Relaxed point defects in Ti2GaC (P63/mmc)

Each is one defect in a periodic cell, named by the atoms that it adds and removes. Nearby atoms may have rearranged, and its site needn't be the most stable one. Unless it was free, the lattice is the bulk crystal's, which may come from another functional.

Br in place of one C atom (BrC23Ga24Ti48), relaxed in r2SCAN:
96
Lattice="-9.2041 -5.314 0 9.2041 -5.314 0 0 0 13.3574" pbc="T T T"
C -4.599 -7.969 0.001
C -1.542 -7.95 0.001
C 1.548 -7.95 0.001
Br -9.201 -5.312 0.001
C -6.111 -5.312 0.001
C -3.065 -5.312 0.001
C 0.003 -5.312 0.001
C 3.071 -5.312 0.001
C 6.117 -5.312 0.001
C -4.599 -2.655 0.001
C -1.542 -2.675 0.001
C 1.548 -2.675 0.001
Ti -6.113 -7.095 1.149
Ti -3.078 -7.067 1.146
Ti 0.003 -7.06 1.149
Ti 3.083 -7.067 1.146
Ti -4.579 -4.424 1.146
Ti -1.539 -4.446 1.146
Ti 1.545 -4.446 1.146
Ti 4.584 -4.424 1.146
Ti -3.085 -1.781 1.149
Ti -1.721 -9.631 1.266
Ti -7.477 -4.317 1.266
Ti 0.003 -1.989 1.266
Ga -4.604 -6.193 3.344
Ga -1.535 -6.205 3.344
Ga 1.539 -6.205 3.344
Ga 4.609 -6.192 3.344
Ga -3.058 -3.541 3.344
Ga 3.063 -3.541 3.344
Ga -3.141 -8.811 3.382
Ga 0.004 -8.825 3.354
Ga -7.641 -6.213 3.354
Ga 0.003 -3.629 3.382
Ga -6.057 -3.497 3.382
Ga -1.558 -0.899 3.354
Ti -1.531 -9.741 5.526
Ti -6.133 -7.084 5.541
Ti -3.066 -7.08 5.541
Ti 0.002 -7.084 5.541
Ti 3.071 -7.08 5.541
Ti -7.669 -4.428 5.526
Ti -4.597 -4.429 5.541
Ti -1.535 -4.429 5.541
Ti 1.539 -4.429 5.541
Ti 4.601 -4.429 5.541
Ti -3.066 -1.77 5.541
Ti 0.002 -1.769 5.526
C -4.6 -7.97 6.68
C -1.53 -7.973 6.68
C 1.535 -7.973 6.68
C -9.202 -5.313 6.679
C -6.137 -5.313 6.68
C -3.066 -5.313 6.68
C 0.002 -5.313 6.68
C 3.07 -5.313 6.68
C 6.142 -5.313 6.68
C -4.6 -2.656 6.68
C -1.53 -2.653 6.68
C 1.535 -2.653 6.68
Ti -3.066 -8.855 7.818
Ti 0.002 -8.856 7.833
Ti -7.669 -6.198 7.833
Ti -4.596 -6.197 7.818
Ti -1.535 -6.196 7.818
Ti 1.539 -6.196 7.818
Ti 4.601 -6.197 7.818
Ti -6.133 -3.541 7.818
Ti -3.066 -3.545 7.818
Ti 0.002 -3.542 7.818
Ti 3.071 -3.545 7.818
Ti -1.531 -0.884 7.833
Ga -1.558 -9.725 10.005
Ga -6.057 -7.128 9.978
Ga -3.059 -7.085 10.015
Ga 3.064 -7.084 10.015
Ga 0.003 -6.996 9.978
Ga -7.642 -4.412 10.005
Ga -4.603 -4.432 10.015
Ga -1.536 -4.422 10.015
Ga 1.539 -4.421 10.015
Ga 4.607 -4.433 10.015
Ga -3.14 -1.813 9.978
Ga 0.003 -1.801 10.005
Ti 0.003 -8.637 12.093
Ti -7.478 -6.307 12.093
Ti -1.72 -0.993 12.093
Ti -3.085 -8.843 12.21
Ti -4.578 -6.201 12.214
Ti -1.539 -6.179 12.214
Ti 1.545 -6.179 12.214
Ti 4.584 -6.201 12.214
Ti -3.078 -3.557 12.214
Ti 0.003 -3.564 12.21
Ti 3.083 -3.558 12.214
Ti -6.113 -3.529 12.21
